Relaxed structures: I4/mcm V5Si3(100) on Im-3m W(110)

1 cell of V5Si3(100) on 6 of W(110), with [001] along [1-10]; the film is strained by +1.5% and −4.8% in the plane and +1.1% along its normal. The learned potential PET-MAD placed the film on the substrate, for up to three pairs of terminations. DFT then relaxed up to 6 Å on each side of the interface, with the rest of the substrate held and the rest of the film rigid, and the same atoms of each slab alone.

The interface (18 Si, 30 V and 36 W atoms), relaxed in r2SCAN+rVV10:
84
Lattice="-3.6475 2.5792 0 -5.4713 -7.7376 0 0 0 40.32" pbc="T T F"
W -7.294 -6.445 7.068
W -4.558 -6.445 7.068
W -5.47 -3.866 7.068
W -2.735 -3.866 7.068
W -3.647 -1.287 7.068
W -0.911 -1.287 7.068
W -5.47 -7.736 9.219
W -6.382 -5.157 9.219
W -3.646 -5.157 9.219
W -4.558 -2.578 9.219
W -1.822 -2.578 9.219
W -2.734 0.001 9.219
W -4.559 -6.448 11.447
W -5.471 -3.869 11.447
W -2.736 -3.869 11.447
W -3.648 -1.29 11.447
W -0.912 -1.29 11.447
W -1.824 1.29 11.447
W -5.467 -7.73 13.692
W -6.392 -5.168 13.694
W -3.658 -5.17 13.69
W -4.571 -2.593 13.667
W -1.824 -2.577 13.665
W -2.735 0.003 13.674
W -3.658 -1.302 15.847
W -7.289 -6.434 15.949
W -5.492 -3.894 15.934
W -2.744 -3.877 15.878
W -0.907 -1.278 15.89
W -4.565 -6.45 15.966
W -1.878 -2.652 18.033
W -2.802 -0.085 18.04
W -4.55 -2.562 18.079
W -5.467 -7.72 18.235
W -3.599 -5.083 18.162
W -6.373 -5.134 18.288
V -1.142 -1.595 20.045
V -2.088 0.932 20.113
V -5.168 -3.42 20.314
V -4.15 -5.848 20.42
Si -3.634 -1.248 20.409
Si -5.43 -7.662 21.055
V -2.432 -3.414 21.427
V -6.64 -5.502 21.805
Si -4.516 -4.44 22.422
Si -6.349 -3.144 22.42
V -1.868 -0.656 22.435
V -3.664 0.613 22.439
V -4.207 -2.057 22.976
V -4.825 -6.802 23.219
Si -7.298 -6.431 24.009
Si -1.86 -2.606 23.959
V -3.248 -4.573 24.543
V -5.873 -4.413 24.51
V -0.52 -0.713 25.044
V -3.147 -0.557 25.043
Si -4.567 -6.434 25.554
Si -4.55 -2.549 25.556
V -6.984 -5.984 26.448
V -2.134 -2.998 26.447
V -4.562 -4.492 27.14
V -6.385 -3.2 27.137
Si -1.824 -0.622 27.138
Si -3.648 0.669 27.14
V -5.161 -7.271 27.831
V -3.958 -1.707 27.831
Si -6.381 -5.124 28.695
Si -2.743 -3.853 28.694
V -1.322 -1.849 29.231
V -2.322 0.604 29.23
V -4.043 -5.69 29.81
V -5.079 -3.288 29.811
Si -5.469 -7.717 30.259
Si -3.645 -1.266 30.258
V -6.647 -5.512 31.069
V -2.47 -3.475 31.07
V -1.822 -0.623 31.845
V -3.648 0.665 31.845
Si -4.561 -4.493 32.033
Si -6.385 -3.204 32.033
V -4.936 -6.958 32.537
V -4.183 -2.027 32.533
Si -7.222 -6.321 33.301
Si -1.898 -2.661 33.299

The strained slab of I4/mcm V5Si3(100) alone (18 Si and 30 V atoms), relaxed in r2SCAN+rVV10:
48
Lattice="-3.6475 2.5792 0 -5.4713 -7.7376 0 0 0 26.88" pbc="T T F"
V -1.355 -1.885 6.807
V -2.312 0.63 6.807
V -4.076 -5.734 7.258
V -5.061 -3.258 7.258
Si -5.472 -7.709 7.523
Si -3.665 -1.283 7.523
V -6.683 -5.553 8.376
V -2.453 -3.438 8.377
Si -4.568 -4.496 9.227
Si -6.392 -3.206 9.226
V -1.833 -0.627 9.167
V -3.657 0.663 9.168
V -4.89 -6.885 9.878
V -4.247 -2.106 9.878
Si -7.295 -6.419 10.725
Si -1.842 -2.572 10.725
V -3.252 -4.571 11.293
V -5.884 -4.421 11.293
V -0.519 -0.703 11.794
V -3.148 -0.55 11.794
Si -4.576 -6.439 12.31
Si -4.558 -2.555 12.312
V -6.993 -5.989 13.204
V -2.143 -3.003 13.203
V -4.571 -4.497 13.896
V -6.394 -3.205 13.893
Si -1.833 -0.628 13.893
Si -3.657 0.664 13.896
V -5.17 -7.276 14.586
V -3.967 -1.712 14.586
Si -2.751 -3.858 15.45
Si -6.39 -5.13 15.45
V -1.331 -1.854 15.987
V -2.331 0.598 15.986
V -4.052 -5.695 16.566
V -5.088 -3.293 16.567
Si -5.478 -7.722 17.015
Si -3.654 -1.271 17.014
V -6.656 -5.517 17.825
V -2.479 -3.48 17.826
V -1.831 -0.628 18.6
V -3.657 0.66 18.601
Si -4.569 -4.498 18.789
Si -6.394 -3.209 18.788
V -4.945 -6.963 19.293
V -4.192 -2.032 19.289
Si -7.231 -6.326 20.057
Si -1.907 -2.666 20.055

The interface (18 Si, 30 V and 36 W atoms), relaxed in r2SCAN+rVV10:
84
Lattice="-3.6475 2.5792 0 -5.4713 -7.7376 0 0 0 40.32" pbc="T T F"
W -7.294 -6.445 7.186
W -4.558 -6.445 7.186
W -5.47 -3.866 7.186
W -2.735 -3.866 7.186
W -3.647 -1.287 7.186
W -0.911 -1.287 7.186
W -5.47 -7.736 9.337
W -6.382 -5.157 9.337
W -3.646 -5.157 9.337
W -4.558 -2.578 9.337
W -1.822 -2.578 9.337
W -2.734 0.001 9.337
W -4.559 -6.448 11.565
W -5.471 -3.869 11.565
W -2.736 -3.869 11.565
W -3.648 -1.29 11.565
W -0.912 -1.29 11.565
W -1.824 1.29 11.565
W -6.383 -5.159 13.808
W -7.287 -2.582 13.799
W -4.555 -2.58 13.799
W -1.824 -2.579 13.804
W -2.74 0.001 13.799
W -0.007 0.002 13.799
W -7.304 -6.434 16.028
W -8.206 -3.869 16.011
W -5.46 -3.884 16.028
W -6.359 -1.28 16.035
W -3.647 -1.29 16.027
W -0.935 -1.299 16.035
W -5.517 -7.668 18.155
W -7.247 -2.65 18.154
W -4.528 -2.532 18.218
W -2.766 -0.047 18.218
W -6.382 -5.159 18.415
W -5.471 0 18.43
Si -4.647 -4.211 20.067
Si -2.643 1.63 20.067
Si -3.646 -1.291 20.509
V -5.962 -2.314 20.614
V -1.329 -0.268 20.614
V -8.205 -3.87 21.046
Si -5.469 -0.002 21.254
V -6.381 -5.159 21.51
V -3.961 -3.513 22.185
V -3.33 0.931 22.186
Si -6.29 -7.151 22.905
Si -6.471 -3.168 22.905
V -2.38 -1.357 23.343
V -4.909 -1.225 23.342
V -5.08 -5.192 23.963
V -7.681 -5.128 23.963
Si -3.612 -3.213 24.519
Si -3.675 0.629 24.52
V -6.069 -2.784 25.371
V -1.218 0.202 25.369
Si -6.38 -5.16 26.06
Si -8.203 -3.869 26.063
V -3.646 -1.293 26.062
V -5.469 -0.001 26.059
V -4.246 -4.072 26.753
V -3.042 1.492 26.753
Si -5.477 -1.942 27.646
Si -1.811 -0.637 27.645
V -5.873 -6.377 28.17
V -6.884 -3.941 28.169
V -3.143 -2.513 28.636
V -4.145 -0.067 28.636
Si -4.546 -4.507 29.216
Si -2.739 1.924 29.214
V -5.792 -2.399 30.052
V -1.493 -0.183 30.053
Si -3.642 -1.29 30.705
Si -5.468 -0.002 30.7
V -6.381 -5.16 30.793
V -8.203 -3.873 30.798
V -3.929 -3.631 31.556
V -3.36 1.052 31.555
Si -6.358 -3.199 32.391
Si -0.932 0.616 32.391
V -2.32 -1.366 32.694
V -4.969 -1.224 32.692
V -5.036 -5.192 33.133
V -7.729 -5.126 33.133

The strained slab of I4/mcm V5Si3(100) alone (18 Si and 30 V atoms), relaxed in r2SCAN+rVV10:
48
Lattice="-3.6475 2.5792 0 -5.4713 -7.7376 0 0 0 26.88" pbc="T T F"
Si -4.462 -4.388 6.807
Si -2.817 1.805 6.808
V -5.837 -2.465 7.597
V -1.442 -0.12 7.597
Si -3.64 -1.292 8.049
Si -5.463 -0.003 8.048
V -6.374 -5.162 8.236
V -8.2 -3.87 8.235
V -3.889 -3.579 9.038
V -3.391 0.995 9.039
Si -6.374 -7.092 9.845
Si -6.377 -3.23 9.845
V -2.34 -1.39 10.3
V -4.939 -1.195 10.3
V -5.051 -5.223 10.878
V -7.7 -5.099 10.878
Si -3.634 -3.217 11.421
Si -3.644 0.631 11.422
V -6.064 -2.786 12.295
V -1.213 0.2 12.293
Si -6.375 -5.162 12.984
Si -8.199 -3.87 12.987
V -3.642 -1.294 12.987
V -5.465 -0.002 12.983
V -4.241 -4.073 13.677
V -3.038 1.491 13.677
Si -5.472 -1.943 14.57
Si -1.807 -0.639 14.57
V -5.868 -6.378 15.094
V -6.879 -3.942 15.093
V -3.138 -2.514 15.56
V -4.14 -0.068 15.56
Si -4.542 -4.508 16.14
Si -2.735 1.923 16.139
V -5.788 -2.4 16.977
V -1.489 -0.184 16.977
Si -3.638 -1.291 17.629
Si -5.463 -0.003 17.624
V -6.376 -5.162 17.717
V -8.198 -3.874 17.722
V -3.924 -3.632 18.481
V -3.355 1.051 18.48
Si -6.354 -3.2 19.315
Si -0.927 0.615 19.315
V -2.316 -1.367 19.618
V -4.964 -1.225 19.616
V -5.031 -5.193 20.057
V -7.725 -5.127 20.057

The interface (18 Si, 30 V and 36 W atoms), relaxed in r2SCAN+rVV10:
84
Lattice="-3.6475 2.5792 0 -5.4713 -7.7376 0 0 0 40.32" pbc="T T F"
W -7.294 -6.445 6.853
W -4.558 -6.445 6.853
W -5.47 -3.866 6.853
W -2.735 -3.866 6.853
W -3.647 -1.287 6.853
W -0.911 -1.287 6.853
W -5.47 -7.736 9.004
W -6.382 -5.157 9.004
W -3.646 -5.157 9.004
W -4.558 -2.578 9.004
W -1.822 -2.578 9.004
W -2.734 0.001 9.004
W -4.559 -6.448 11.232
W -5.471 -3.869 11.232
W -2.736 -3.869 11.232
W -3.648 -1.29 11.232
W -0.912 -1.29 11.232
W -1.824 1.29 11.232
W -3.654 -5.167 13.448
W -4.553 -2.57 13.448
W -6.388 -5.166 13.465
W -1.819 -2.572 13.465
W -2.73 0.008 13.478
W -0.006 -0.008 13.478
W -5.485 -3.889 15.63
W -2.721 -3.849 15.63
W -4.586 -6.486 15.705
W -3.62 -1.251 15.705
W -0.905 -1.28 15.749
W -1.831 1.28 15.749
W -3.669 -5.189 17.761
W -4.537 -2.548 17.761
W -6.411 -5.198 17.954
W -1.795 -2.539 17.953
W -2.716 0.027 18.027
W -0.019 -0.027 18.027
V -5.402 -3.773 19.699
V -6.449 -1.385 19.699
Si -7.9 -3.437 20.167
Si -3.95 -1.721 20.166
V -6.529 -5.368 21.163
V -5.319 0.212 21.161
Si -1.364 0.001 21.67
Si -3.188 1.29 21.671
V -4.099 -3.864 21.951
V -5.927 -2.58 21.95
V -8.387 -4.126 22.567
V -3.461 -1.03 22.566
Si -5.95 -4.55 23.447
Si -5.897 -0.607 23.447
V -1.896 1.183 23.906
V -4.481 1.398 23.905
V -4.611 -2.658 24.496
V -7.236 -2.499 24.497
Si -8.659 -4.515 24.992
Si -3.189 -0.643 24.99
V -6.233 -4.954 25.886
V -5.613 -0.203 25.887
Si -4.1 -3.866 26.58
Si -5.924 -2.579 26.577
V -1.366 0.002 26.576
V -3.19 1.289 26.579
V -8.058 -3.664 27.27
V -3.789 -1.49 27.27
Si -6.84 -5.808 28.151
Si -1.363 -1.925 28.153
V -5.421 -3.802 28.662
V -6.423 -1.354 28.661
V -2.668 0.094 29.261
V -3.709 2.489 29.261
Si -7.745 -3.22 29.674
Si -4.099 -1.937 29.676
V -6.545 -5.395 30.562
V -5.298 0.236 30.564
V -4.098 -3.871 31.272
V -5.923 -2.58 31.269
Si -1.363 0.001 31.49
Si -3.188 1.29 31.492
V -8.287 -3.988 31.927
V -3.557 -1.171 31.929
Si -6 -4.623 32.882
Si -5.846 -0.54 32.885
V -4.599 -2.639 33.58
V -7.252 -2.521 33.582

The strained slab of I4/mcm V5Si3(100) alone (18 Si and 30 V atoms), relaxed in r2SCAN+rVV10:
48
Lattice="-3.6475 2.5792 0 -5.4713 -7.7376 0 0 0 28" pbc="T T F"
V -5.424 -3.809 6.949
V -6.418 -1.347 6.948
Si -7.788 -3.283 7.694
Si -4.055 -1.873 7.693
V -6.45 -5.259 8.64
V -5.393 0.103 8.64
Si -1.362 0.001 9.029
Si -3.186 1.291 9.031
V -4.098 -3.867 9.335
V -5.921 -2.578 9.334
V -8.372 -4.109 9.983
V -3.471 -1.047 9.983
Si -5.925 -4.516 10.894
Si -5.918 -0.64 10.894
V -1.889 1.189 11.299
V -4.483 1.392 11.298
V -4.605 -2.652 11.911
V -7.238 -2.505 11.911
Si -8.661 -4.522 12.403
Si -3.181 -0.636 12.402
V -6.231 -4.954 13.308
V -5.61 -0.202 13.309
Si -4.097 -3.866 14.001
Si -5.921 -2.579 13.998
V -1.363 0.002 13.998
V -3.188 1.289 14.001
V -8.055 -3.663 14.691
V -3.787 -1.49 14.691
Si -6.837 -5.807 15.573
Si -5.008 0.654 15.574
V -5.419 -3.802 16.084
V -6.421 -1.354 16.083
V -2.666 0.094 16.683
V -3.706 2.489 16.683
Si -7.742 -3.22 17.096
Si -4.097 -1.937 17.098
V -6.543 -5.395 17.984
V -5.296 0.236 17.986
V -4.096 -3.87 18.694
V -5.92 -2.58 18.691
Si -1.361 0.001 18.912
Si -3.185 1.29 18.914
V -8.284 -3.988 19.348
V -3.555 -1.17 19.35
Si -5.998 -4.623 20.303
Si -5.843 -0.539 20.306
V -4.597 -2.639 21.001
V -7.25 -2.52 21.004
